Relaxed structures from a DFT study of the aqueous equilibrium [MoF(H2O)5]²⁺ + F⁻ ⇌ [MoF2(H2O)4]⁺ + H2O

They can include metastable forms and fragments. Learned potentials proposed many of the starting structures.

A dissolved species (2 F, 8 H, 1 Mo and 4 O atoms, charge +1, quartet), relaxed in B3LYP-D4 in a continuum of water:
15
pbc="F F F"
Mo -0.472 0.388 0.11
F -1.146 1.274 1.757
F -1.852 1.187 -1.076
O 0.822 2.093 -0.256
O 1.039 -0.573 1.388
O -1.796 -1.295 0.467
O 0.358 -0.567 -1.689
H 1.38 2.045 -1.052
H 1.411 2.363 0.47
H 1.372 -0.064 2.146
H 1.82 -0.964 0.961
H -1.465 -1.989 1.064
H -2.139 -1.756 -0.318
H 0.934 -1.341 -1.574
H -0.267 -0.8 -2.397

A dissolved species (2 F, 8 H, 1 Mo and 4 O atoms, charge +1, quartet), relaxed in B3LYP-D4 in a continuum of water:
15
pbc="F F F"
Mo 0.174 -0.58 0.102
F 1.782 -1.642 -0.39
F -0.705 -2.081 1.064
O 1.11 1.152 -0.873
O -1.612 0.624 0.545
O -0.752 -1.214 -1.756
O 1.129 0.03 1.954
H 1.812 0.978 -1.524
H 0.527 1.817 -1.277
H -1.531 1.592 0.5
H -2.09 0.432 1.371
H -1.665 -0.914 -1.913
H -0.263 -1.023 -2.575
H 1.452 0.947 1.995
H 0.632 -0.118 2.778

A dissolved species (2 F, 8 H, 1 Mo and 4 O atoms, charge +1, quartet), relaxed in B3LYP-D4 in a continuum of water:
15
pbc="F F F"
Mo -0.354 0.486 -0.251
F -0.196 2.468 -0.21
F -2.089 0.529 -1.221
O 0.712 0.432 -2.139
O -1.429 0.54 1.632
O -0.462 -1.717 -0.258
O 1.582 0.397 0.779
H 0.219 -2.19 -0.766
H 1.804 -0.409 1.275
H 1.657 0.203 -2.105
H -0.904 0.437 2.444
H 1.836 1.146 1.346
H -0.51 -2.163 0.605
H 0.327 -0.104 -2.855
H -2.193 -0.055 1.725

A dissolved species (2 F, 8 H, 1 Mo and 4 O atoms, charge +1, quartet), relaxed in B3LYP-D4 in a continuum of water:
15
pbc="F F F"
Mo -0.266 0.218 -0.558
F -1.308 -0.672 -1.998
F -0.465 2.023 -1.372
O 0.932 1.157 1.023
O 0.002 -1.751 0.401
O -2.092 0.538 0.571
O 1.562 -0.098 -1.683
H -0.413 -1.878 1.272
H 2.401 0.056 -1.214
H 0.755 2.086 1.251
H -1.991 0.859 1.484
H -2.728 -0.198 0.612
H 1.036 0.684 1.866
H 0.914 -2.076 0.49
H 1.66 -0.948 -2.146

A dissolved species with 12 outer waters (2 F, 32 H, 1 Mo and 16 O atoms, charge +1, quartet), relaxed in B3LYP-D4 in a continuum of water:
51
pbc="F F F"
Mo -0.406 0.695 -0.157
F -1.297 2.009 1.101
F -1.686 1.206 -1.65
O 0.884 2.294 -0.809
O 0.933 0.027 1.394
O -1.792 -0.796 0.507
O 0.664 -0.694 -1.46
H 1.402 2.096 -1.626
H 1.469 2.751 -0.143
H 1.381 0.636 2.043
H 1.514 -0.737 1.174
H -1.725 -1.021 1.479
H -1.833 -1.646 -0.019
H 1.238 -1.328 -0.951
H 0.142 -1.224 -2.123
O 0.154 -4.118 0.527
H -0.212 -4.179 1.422
H -0.581 -3.757 -0.027
O 1.896 1.802 3.11
H 2.112 2.522 2.465
H 2.715 1.616 3.594
O 2.261 3.586 1.089
H 1.777 4.44 1.237
H 3.173 3.832 0.871
O 2.01 -2.193 0.285
H 1.396 -2.964 0.431
H 2.902 -2.553 0.182
O 0.783 5.817 1.495
H 0.802 6.442 0.753
H 1.045 6.345 2.266
O -1.618 -1.16 3.153
H -1.314 -0.255 3.425
H -0.889 -1.752 3.392
O -0.907 1.451 3.677
H -1.121 1.724 2.754
H 0.064 1.559 3.712
O -0.895 0.718 -4.139
H 0.052 0.95 -4.077
H -1.245 0.969 -3.249
O -1.828 -2.982 -0.995
H -2.697 -3.443 -1.084
H -1.577 -2.666 -1.89
O 1.813 1.221 -3.118
H 2.727 1.158 -3.435
H 1.636 0.385 -2.634
O -0.814 -1.879 -3.354
H -0.906 -0.991 -3.792
H -0.325 -2.439 -3.977
O -4.258 -4.238 -1.198
H -4.83 -4.028 -0.443
H -4.19 -5.206 -1.189

A dissolved species with 12 outer waters (2 F, 32 H, 1 Mo and 16 O atoms, charge +1, quartet), relaxed in B3LYP-D4 in a continuum of water:
51
pbc="F F F"
Mo -0.07 0.682 0.504
F 0.249 0.817 2.5
F -1.04 2.468 0.499
O 1.796 1.701 0.199
O 0.969 -1.221 0.302
O -1.939 -0.309 0.91
O -0.436 0.472 -1.639
H 2.158 1.735 -0.729
H 2.536 1.365 0.784
H 1.635 -1.46 1.004
H 1.428 -1.266 -0.568
H -1.861 -1.171 1.414
H -2.489 -0.47 0.098
H 0.314 0.023 -2.109
H -0.639 1.343 -2.07
O 0.971 3.298 -3.634
H 0.783 3.002 -4.538
H 0.114 3.212 -3.152
O -1.628 -2.502 2.381
H -1.279 -3.245 1.866
H -0.878 -2.216 2.964
O 2.626 -1.738 2.331
H 3.096 -2.583 2.388
H 1.916 -1.754 3.027
O 3.67 0.768 1.842
H 3.401 -0.158 2.051
H 4.552 0.696 1.446
O 1.825 -0.801 -2.294
H 2.02 -1.365 -3.057
H 2.342 0.033 -2.413
O 2.737 1.747 -2.317
H 2.125 2.325 -2.852
H 3.629 2.105 -2.441
O -3.864 2.009 -2.534
H -4.138 1.917 -3.459
H -3.694 1.088 -2.221
O 0.427 -1.449 3.832
H 0.376 -1.371 4.813
H 0.325 -0.539 3.461
O -3.074 -0.445 -1.525
H -2.148 -0.334 -1.823
H -3.396 -1.296 -1.912
O 0.27 -1.246 6.581
H 1.124 -1.401 7.016
H -0.324 -1.907 6.97
O -1.316 2.969 -2.136
H -2.248 2.712 -2.349
H -1.271 2.988 -1.152
O -4.074 -2.787 -2.549
H -3.632 -3.576 -2.197
H -3.974 -2.862 -3.512
